Relaxed structures from a DFT study of interstitial C at the 1/2⟨111⟩ screw dislocation in W (Im-3m)

They can include metastable forms and reference structures, such as a clean host or a free molecule. Learned potentials proposed many of the starting structures, and made any amorphous part.

The defect in the dipole's cell (CW693), relaxed in PBEsol with the first 501 atoms held:
694
Lattice="27.0911 -24.573 1.3645 27.0911 24.573 -1.3645 0 0 8.1959" pbc="T T T"
W 27.739 21.22 -1.048
W 14.846 12.286 -0.56
W 38.057 12.286 -0.622
W 18.725 10.058 -0.394
W 34.188 10.056 -0.444
W 18.725 14.513 -0.394
W 34.188 14.516 -0.444
W 18.73 5.598 -0.292
W 22.596 7.825 -0.271
W 30.321 7.82 -0.297
W 26.46 10.053 -0.285
W 22.595 12.285 -0.315
W 30.324 12.285 -0.341
W 26.46 14.517 -0.285
W 22.596 16.746 -0.27
W 30.321 16.75 -0.297
W 26.457 5.587 -0.202
W 26.457 18.983 -0.201
W 30.312 21.222 -0.164
W 18.73 1.13 -0.056
W 9.648 3.382 -0.082
W 22.593 3.359 -0.137
W 26.447 1.117 -0.048
W 26.448 23.455 -0.047
W 9.663 7.834 0.073
W 18.719 -3.354 0.215
W 14.889 -1.138 0.218
W 13.558 5.616 0.33
W 13.552 10.061 0.293
W 4.501 -1.111 0.377
W 36.767 14.515 0.355
W 14.84 -5.6 0.491
W 8.349 1.134 0.536
W 17.436 7.83 0.506
W 17.432 12.285 0.46
W 32.9 12.285 0.502
W 32.897 16.749 0.546
W 38.052 -10.062 0.614
W 4.494 3.365 0.618
W 21.306 10.056 0.584
W 29.036 10.053 0.603
W 25.172 12.285 0.616
W 21.306 14.514 0.584
W 29.035 14.518 0.603
W 13.577 1.143 0.677
W 17.444 3.369 0.681
W 21.307 5.595 0.679
W 29.031 5.586 0.688
W 25.172 7.822 0.658
W 25.172 16.748 0.659
W 29.031 18.985 0.689
W 10.966 -7.831 0.756
W 10.956 -3.378 0.835
W 25.167 3.355 0.781
W 25.166 21.217 0.783
W 21.302 1.125 0.865
W 29.02 1.113 0.852
W 8.365 5.604 0.854
W 7.092 -5.594 1.009
W 29.011 -3.359 1.044
W 17.446 -1.116 1.026
W 25.157 -1.118 0.955
W 25.147 -18.984 1.107
W 25.147 -5.588 1.108
W 21.292 -3.351 1.072
W 12.257 3.415 1.137
W 12.257 7.837 1.137
W 32.874 -18.973 1.198
W 29.008 -16.746 1.177
W 25.144 -14.517 1.191
W 21.28 -12.286 1.248
W 29.009 -12.286 1.222
W 25.144 -10.054 1.192
W 21.283 -7.821 1.204
W 29.009 -7.825 1.177
W 7.067 -1.116 1.246
W 32.879 -14.514 1.3
W 32.879 -10.059 1.301
W 17.422 -5.593 1.263
W 16.141 10.059 1.327
W 35.477 12.286 1.317
W 16.141 14.512 1.328
W 17.416 -10.056 1.35
W 13.556 -3.378 1.437
W 3.211 1.126 1.408
W 16.149 5.603 1.419
W 35.476 16.746 1.351
W 13.547 -12.287 1.528
W 36.758 -12.287 1.467
W 13.547 -7.831 1.515
W 20.017 7.828 1.501
W 23.884 10.054 1.53
W 31.611 10.053 1.461
W 20.015 12.285 1.454
W 27.748 12.285 1.518
W 23.884 14.516 1.531
W 31.611 14.518 1.461
W 20.017 16.743 1.502
W 10.935 1.141 1.594
W 7.069 3.37 1.591
W 23.882 5.591 1.617
W 27.747 7.82 1.56
W 27.747 16.75 1.561
W 23.882 18.98 1.618
W 31.605 18.983 1.552
W 40.643 -10.062 1.658
W 16.163 1.133 1.737
W 20.019 3.365 1.655
W 27.739 3.351 1.683
W 27.739 21.22 1.684
W 9.673 -5.6 1.781
W 23.876 1.121 1.778
W 27.728 -23.452 1.859
W 20.012 -1.111 1.896
W 27.729 -1.121 1.861
W 10.956 5.617 1.943
W 27.721 -18.98 2.021
W 27.722 -5.591 2.021
W 23.865 -3.352 1.955
W 23.857 -16.751 2.078
W 31.587 -16.744 2.137
W 27.72 -14.516 2.108
W 23.856 -12.286 2.12
W 27.72 -10.055 2.108
W 23.857 -7.821 2.079
W 31.587 -7.828 2.138
W 19.999 -5.588 2.088
W 5.793 -3.355 2.058
W 16.145 -3.365 2.138
W 9.624 -1.138 2.056
W 38.057 12.286 2.11
W 19.993 -14.518 2.177
W 31.589 -12.286 2.185
W 19.993 -10.054 2.177
W 1.929 -1.114 2.218
W 14.85 7.834 2.201
W 14.846 12.286 2.172
W 35.463 -14.513 2.311
W 16.127 -12.286 2.321
W 35.463 -10.06 2.311
W 16.128 -7.826 2.288
W 5.783 1.13 2.329
W 52.247 1.117 2.321
W 18.725 10.058 2.338
W 34.188 10.056 2.288
W 18.725 14.513 2.338
W 34.188 14.516 2.288
W 14.865 3.382 2.354
W 18.73 5.598 2.44
W 30.321 7.82 2.435
W 26.46 10.053 2.447
W 22.595 12.285 2.417
W 30.324 12.285 2.391
W 26.46 14.517 2.447
W 30.321 16.75 2.435
W 39.348 -12.287 2.501
W 12.256 -10.059 2.502
W 12.257 -5.603 2.502
W 12.258 -1.144 2.499
W 26.457 5.587 2.53
W 22.596 7.825 2.461
W 22.596 16.746 2.462
W 26.457 18.983 2.531
W 9.648 3.382 2.65
W 22.593 3.359 2.595
W 30.312 21.222 2.568
W 18.73 1.13 2.676
W 26.447 1.117 2.684
W 26.448 23.455 2.685
W 22.584 -1.114 2.787
W 9.663 7.834 2.805
W 26.437 -21.217 2.856
W 8.368 -3.366 2.867
W 18.719 -3.354 2.947
W 26.438 -3.355 2.857
W 30.297 -18.976 2.959
W 26.432 -16.749 2.979
W 22.568 -14.518 3.035
W 26.432 -12.285 3.023
W 22.568 -10.053 3.035
W 26.432 -7.823 2.98
W 22.573 -5.587 2.95
W 30.297 -5.596 2.959
W 14.889 -1.138 2.95
W 13.552 10.061 3.025
W 34.168 -16.743 3.132
W 30.298 -14.515 3.054
W 18.704 -12.286 3.137
W 30.298 -10.057 3.055
W 18.707 -7.823 3.093
W 34.168 -7.831 3.133
W 4.501 -1.111 3.109
W 13.558 5.616 3.062
W 36.767 14.515 3.087
W 34.172 -12.286 3.178
W 14.84 -5.6 3.223
W 17.436 7.83 3.238
W 17.432 12.285 3.192
W 32.9 12.285 3.234
W 38.052 -14.512 3.345
W 14.837 -10.058 3.283
W 38.052 -10.062 3.346
W 8.349 1.134 3.268
W 21.306 10.056 3.316
W 29.036 10.053 3.335
W 25.172 12.285 3.348
W 21.306 14.514 3.316
W 29.035 14.518 3.335
W 32.897 16.749 3.278
W 13.577 1.143 3.409
W 4.494 3.365 3.35
W 17.444 3.369 3.413
W 21.307 5.595 3.411
W 29.031 5.586 3.42
W 25.172 7.822 3.39
W 25.172 16.748 3.391
W 29.031 18.985 3.421
W 10.966 -7.831 3.488
W 25.167 3.355 3.513
W 25.166 21.217 3.515
W 10.956 -3.378 3.567
W 21.302 1.125 3.597
W 29.02 1.113 3.584
W 8.365 5.604 3.586
W 7.092 -5.594 3.741
W 25.157 -1.118 3.687
W 29.011 -21.213 3.774
W 25.147 -18.984 3.839
W 25.147 -5.588 3.84
W 21.292 -3.351 3.804
W 29.011 -3.359 3.776
W 17.446 -1.116 3.758
W 32.874 -18.973 3.93
W 29.008 -16.746 3.909
W 25.144 -14.517 3.923
W 25.144 -10.054 3.924
W 21.283 -7.821 3.936
W 29.009 -7.825 3.909
W 12.257 3.415 3.869
W 12.257 7.837 3.869
W 32.879 -14.514 4.032
W 21.28 -12.286 3.98
W 29.009 -12.286 3.954
W 32.879 -10.059 4.033
W 17.422 -5.593 3.995
W 7.067 -1.116 3.978
W 35.477 12.286 4.049
W 17.416 -10.056 4.082
W 3.211 1.126 4.14
W 16.141 10.059 4.059
W 16.141 14.512 4.06
W 35.476 16.746 4.083
W 36.758 -12.287 4.199
W 13.547 -7.831 4.247
W 13.556 -3.378 4.169
W 16.149 5.603 4.151
W 20.017 7.828 4.233
W 31.611 10.053 4.193
W 20.015 12.285 4.186
W 31.611 14.518 4.193
W 20.017 16.743 4.234
W 13.547 -12.287 4.26
W 10.935 1.141 4.326
W 7.069 3.37 4.323
W 23.882 5.591 4.349
W 27.747 7.82 4.292
W 23.884 10.054 4.262
W 27.748 12.285 4.25
W 23.884 14.516 4.263
W 27.747 16.75 4.293
W 31.605 18.983 4.283
W 40.643 -10.062 4.39
W 20.019 3.365 4.387
W 27.739 3.351 4.415
W 23.882 18.98 4.35
W 27.739 21.22 4.416
W 9.673 -5.6 4.513
W 16.163 1.133 4.469
W 23.876 1.121 4.51
W 27.728 -23.452 4.591
W 20.012 -1.111 4.628
W 27.729 -1.121 4.593
W 23.865 -3.352 4.687
W 10.956 5.617 4.675
W 27.721 -18.98 4.753
W 23.857 -16.751 4.81
W 27.72 -14.516 4.84
W 27.72 -10.055 4.84
W 23.857 -7.821 4.811
W 19.999 -5.588 4.82
W 27.722 -5.591 4.753
W 5.793 -3.355 4.79
W 9.624 -1.138 4.788
W 38.057 12.286 4.842
W 31.587 -16.744 4.869
W 19.993 -14.518 4.909
W 23.856 -12.286 4.852
W 31.589 -12.286 4.917
W 19.993 -10.054 4.909
W 31.587 -7.828 4.87
W 16.145 -3.365 4.87
W 14.85 7.834 4.933
W 14.846 12.286 4.904
W 35.463 -14.513 5.043
W 35.463 -10.06 5.043
W 16.128 -7.827 5.02
W 1.929 -1.114 4.95
W 34.188 10.056 5.02
W 34.188 14.516 5.02
W 16.127 -12.286 5.053
W 5.783 1.13 5.061
W 52.247 1.117 5.053
W 14.865 3.382 5.086
W 18.725 10.058 5.07
W 22.595 12.285 5.149
W 30.324 12.285 5.123
W 18.725 14.513 5.07
W 39.348 -12.287 5.233
W 12.256 -10.059 5.234
W 12.257 -5.603 5.234
W 12.258 -1.144 5.231
W 18.73 5.598 5.172
W 22.596 7.825 5.193
W 30.321 7.82 5.167
W 26.46 10.053 5.179
W 26.46 14.517 5.179
W 22.596 16.746 5.194
W 30.321 16.75 5.167
W 22.593 3.359 5.327
W 26.457 5.587 5.262
W 26.457 18.983 5.263
W 30.312 21.222 5.3
W 18.73 1.13 5.408
W 26.447 1.117 5.416
W 9.648 3.382 5.382
W 26.448 23.455 5.417
W 22.584 -1.114 5.519
W 9.663 7.834 5.537
W 26.437 -21.217 5.588
W 8.368 -3.366 5.599
W 26.438 -3.355 5.589
W 30.297 -18.976 5.691
W 26.432 -16.749 5.711
W 26.432 -7.823 5.712
W 22.573 -5.587 5.682
W 30.297 -5.596 5.691
W 18.719 -3.354 5.679
W 14.889 -1.138 5.682
W 22.568 -14.518 5.767
W 30.298 -14.515 5.786
W 26.432 -12.285 5.755
W 22.568 -10.053 5.767
W 30.298 -10.057 5.786
W 18.707 -7.823 5.825
W 4.501 -1.111 5.841
W 13.558 5.616 5.794
W 13.552 10.061 5.757
W 36.767 14.515 5.819
W 34.168 -16.743 5.864
W 18.704 -12.286 5.869
W 34.172 -12.286 5.91
W 34.168 -7.831 5.865
W 17.432 12.285 5.924
W 14.837 -10.058 6.015
W 14.84 -5.6 5.955
W 8.349 1.134 6
W 17.436 7.83 5.97
W 21.306 10.056 6.048
W 32.9 12.285 5.966
W 21.306 14.514 6.048
W 32.897 16.749 6.01
W 38.052 -14.512 6.077
W 38.052 -10.062 6.078
W 13.577 1.143 6.141
W 4.494 3.365 6.082
W 17.444 3.369 6.145
W 21.307 5.595 6.143
W 25.172 7.822 6.122
W 29.036 10.053 6.067
W 25.172 12.285 6.08
W 29.035 14.518 6.067
W 25.172 16.748 6.123
W 10.966 -7.831 6.22
W 25.167 3.355 6.245
W 29.031 5.586 6.152
W 29.031 18.985 6.153
W 25.166 21.217 6.247
W 10.956 -3.378 6.299
W 21.302 1.125 6.329
W 29.02 1.113 6.316
W 8.365 5.604 6.318
W 25.157 -1.118 6.419
W 29.011 -21.213 6.506
W 7.092 -5.594 6.473
W 21.292 -3.351 6.536
W 29.011 -3.359 6.508
W 17.446 -1.116 6.49
W 25.147 -18.984 6.571
W 29.008 -16.746 6.641
W 29.009 -7.825 6.641
W 25.147 -5.588 6.572
W 12.257 3.415 6.601
W 12.257 7.837 6.601
W 32.874 -18.973 6.662
W 25.144 -14.517 6.655
W 21.28 -12.286 6.712
W 29.009 -12.286 6.686
W 25.144 -10.054 6.655
W 21.283 -7.821 6.668
W 17.422 -5.593 6.727
W 7.067 -1.116 6.71
W 32.879 -14.514 6.764
W 17.416 -10.056 6.814
W 32.879 -10.059 6.765
W 16.141 10.059 6.791
W 35.477 12.286 6.781
W 16.141 14.512 6.792
W 35.476 16.746 6.815
W 36.758 -12.287 6.931
W 13.556 -3.378 6.901
W 3.211 1.126 6.872
W 16.149 5.603 6.883
W 31.611 10.053 6.925
W 20.015 12.285 6.918
W 31.611 14.518 6.926
W 13.547 -12.287 6.992
W 13.547 -7.831 6.979
W 20.017 7.828 6.965
W 27.747 7.82 7.024
W 23.884 10.054 6.994
W 27.748 12.285 6.982
W 23.884 14.516 6.995
W 20.017 16.743 6.966
W 27.747 16.75 7.025
W 31.605 18.983 7.016
W 40.643 -10.062 7.122
W 10.935 1.141 7.058
W 7.069 3.37 7.055
W 20.019 3.365 7.119
W 27.739 3.351 7.147
W 23.882 5.591 7.081
W 23.882 18.98 7.082
W 9.673 -5.6 7.245
W 16.163 1.133 7.201
W 23.876 1.121 7.242
W 27.728 -23.452 7.323
W 27.729 -1.121 7.325
W 23.865 -3.352 7.419
W 20.012 -1.111 7.36
W 10.956 5.617 7.407
W 27.721 -18.98 7.485
W 23.857 -16.751 7.542
W 23.857 -7.821 7.543
W 27.722 -5.591 7.485
W 5.793 -3.355 7.522
W 9.624 -1.138 7.52
W 31.587 -16.744 7.601
W 19.993 -14.518 7.641
W 27.72 -14.516 7.572
W 23.856 -12.286 7.584
W 31.589 -12.286 7.649
W 19.993 -10.054 7.641
W 27.72 -10.055 7.572
W 31.587 -7.828 7.602
W 19.999 -5.588 7.552
W 16.145 -3.365 7.602
W 1.929 -1.114 7.682
W 14.85 7.834 7.665
W 35.463 -14.513 7.775
W 16.127 -12.286 7.785
W 35.463 -10.06 7.775
W 16.128 -7.827 7.752
W 5.783 1.13 7.793
W 52.247 1.117 7.785
W 14.865 3.382 7.819
W 39.348 -12.287 7.966
W 12.256 -10.059 7.966
W 12.257 -5.603 7.966
W 12.258 -1.144 7.963
W 26.437 -21.217 8.32
W 8.368 -3.366 8.331
W 26.438 -3.355 8.321
W 22.584 -1.114 8.251
W 30.297 -18.976 8.423
W 26.432 -16.749 8.443
W 26.432 -7.823 8.444
W 22.573 -5.587 8.414
W 30.297 -5.596 8.423
W 22.568 -14.518 8.499
W 30.298 -14.515 8.518
W 26.432 -12.285 8.487
W 22.568 -10.053 8.499
W 30.298 -10.057 8.519
W 34.168 -16.743 8.596
W 18.704 -12.286 8.601
W 34.172 -12.286 8.642
W 18.707 -7.823 8.557
W 34.168 -7.831 8.597
W 14.837 -10.058 8.748
W 38.052 -14.512 8.809
W 29.011 -21.213 9.238
W 30.307 3.351 -0.162
W 44.523 5.598 -0.123
W 40.659 3.365 0.055
W 34.155 -3.374 0.24
W 40.639 7.823 0.151
W 47.117 -3.373 0.283
W 38.03 -1.161 0.325
W 43.288 -1.154 0.338
W 50.972 -1.124 0.409
W 36.757 5.602 0.437
W 36.768 10.056 0.359
W 47.122 1.11 0.513
W 32.895 7.825 0.55
W 38.047 -5.614 0.582
W 36.659 1.142 0.697
W 32.872 3.356 0.699
W 43.268 3.376 0.722
W 47.098 5.593 0.711
W 21.309 18.973 0.678
W 41.94 -7.833 0.835
W 43.219 7.824 0.914
W 41.951 -3.368 0.998
W 32.866 -1.135 0.973
W 45.821 -5.603 1.071
W 39.349 10.056 1.139
W 21.284 -16.749 1.2
W 32.874 -5.6 1.203
W 49.687 -3.363 1.225
W 39.35 5.583 1.157
W 17.414 -14.518 1.348
W 36.737 -3.389 1.302
W 45.843 -1.136 1.29
W 42.126 1.114 1.349
W 39.226 1.177 1.271
W 36.755 -7.834 1.44
W 49.685 1.113 1.413
W 35.475 7.829 1.358
W 35.432 3.373 1.515
W 45.832 3.356 1.555
W 31.6 5.59 1.555
W 40.647 -5.609 1.697
W 31.582 1.11 1.749
W 41.934 5.588 1.845
W 44.525 -7.831 1.87
W 35.43 -1.14 1.927
W 41.928 10.054 1.917
W 23.87 -21.219 1.951
W 31.582 -3.368 1.989
W 44.542 -3.378 2.043
W 40.701 -1.081 2.125
W 38.059 7.827 2.131
W 35.455 -5.605 2.227
W 48.405 -1.131 2.221
W 38.001 3.388 2.255
W 44.573 1.112 2.358
W 48.394 3.353 2.427
W 34.175 5.598 2.386
W 39.348 -7.836 2.503
W 39.345 -3.396 2.501
W 34.133 1.115 2.622
W 30.307 3.352 2.57
W 44.52 5.596 2.611
C 40.629 1.127 2.734
W 43.237 -5.599 2.784
W 30.299 -1.128 2.778
W 40.646 3.311 2.799
W 22.577 -18.983 2.945
W 40.638 7.822 2.883
W 34.157 -3.372 2.971
W 47.116 -3.371 3.015
W 38.011 -1.173 3.05
W 18.707 -16.749 3.086
W 43.286 -1.137 3.076
W 50.972 -1.124 3.141
W 36.768 10.057 3.09
W 47.127 1.11 3.246
W 36.754 5.606 3.169
W 38.047 -5.614 3.311
W 32.895 7.825 3.282
W 36.671 1.139 3.426
W 32.872 3.357 3.432
W 47.096 5.593 3.443
W 21.308 18.974 3.41
W 43.272 3.367 3.462
W 41.94 -7.833 3.566
W 43.217 7.821 3.648
W 41.955 -3.369 3.723
W 32.866 -1.134 3.705
W 45.822 -5.604 3.803
W 21.284 -16.749 3.932
W 32.873 -5.601 3.935
W 39.345 5.594 3.884
W 39.349 10.056 3.871
W 36.735 -3.384 4.038
W 49.688 -3.364 3.957
W 45.843 -1.137 4.026
W 17.415 -14.517 4.08
W 49.685 1.113 4.145
W 35.475 7.829 4.09
W 36.755 -7.834 4.172
W 39.176 1.122 4.177
W 42.034 1.113 4.224
W 35.437 3.369 4.251
W 45.831 3.357 4.291
W 31.601 5.59 4.287
W 40.649 -5.611 4.428
W 31.583 1.11 4.482
W 44.525 -7.831 4.602
W 41.928 5.579 4.573
W 41.927 10.055 4.649
W 23.87 -21.22 4.683
W 31.583 -3.367 4.721
W 35.431 -1.137 4.663
W 44.54 -3.372 4.774
W 40.685 -1.123 4.878
W 38.057 7.829 4.865
W 35.456 -5.606 4.958
W 48.405 -1.131 4.953
W 38.01 3.387 4.99
W 44.586 1.111 5.09
W 34.174 5.596 5.119
W 39.348 -7.836 5.234
W 39.345 -3.415 5.231
W 48.394 3.353 5.158
W 30.307 3.351 5.302
W 44.517 5.592 5.341
W 34.144 1.115 5.353
W 43.238 -5.601 5.515
W 30.299 -1.128 5.509
W 40.639 3.358 5.539
W 40.639 7.823 5.613
W 22.577 -18.983 5.677
W 34.157 -3.374 5.703
W 47.116 -3.372 5.746
W 18.707 -16.749 5.818
W 38.03 -1.176 5.788
W 43.274 -1.138 5.807
W 36.768 10.057 5.823
W 50.972 -1.124 5.873
W 36.752 5.607 5.9
W 38.047 -5.616 6.045
W 47.129 1.11 5.976
W 32.895 7.825 6.014
W 21.309 18.973 6.142
W 36.684 1.134 6.176
W 32.874 3.355 6.164
W 43.254 3.356 6.188
W 47.096 5.593 6.174
W 41.94 -7.833 6.299
W 32.867 -1.135 6.437
W 43.218 7.82 6.378
W 45.822 -5.603 6.535
W 41.957 -3.376 6.461
W 39.346 5.599 6.617
W 39.349 10.056 6.603
W 21.284 -16.75 6.664
W 32.874 -5.601 6.667
W 49.688 -3.363 6.69
W 17.414 -14.518 6.812
W 36.736 -3.39 6.772
W 45.844 -1.14 6.756
W 39.275 1.132 6.807
W 35.475 7.828 6.823
W 36.755 -7.835 6.905
W 42.008 1.113 6.914
W 49.684 1.113 6.879
W 35.44 3.37 6.981
W 45.828 3.356 7.021
W 31.601 5.59 7.019
W 40.647 -5.612 7.161
W 31.584 1.11 7.212
W 44.525 -7.831 7.334
W 41.934 5.591 7.305
W 23.87 -21.22 7.415
W 35.432 -1.143 7.392
W 41.927 10.055 7.381
W 31.582 -3.367 7.452
W 44.54 -3.376 7.505
W 40.692 -1.106 7.57
W 38.06 7.826 7.598
W 35.455 -5.606 7.691
W 48.404 -1.131 7.684
W 38.022 3.385 7.71
W 44.584 1.106 7.799
W 34.175 5.597 7.85
W 48.393 3.353 7.89
W 39.348 -7.837 7.967
W 39.345 -3.403 7.963
W 34.133 1.114 8.085
W 43.238 -5.603 8.248
W 30.299 -1.128 8.242
W 22.577 -18.984 8.409
W 18.708 -16.748 8.549
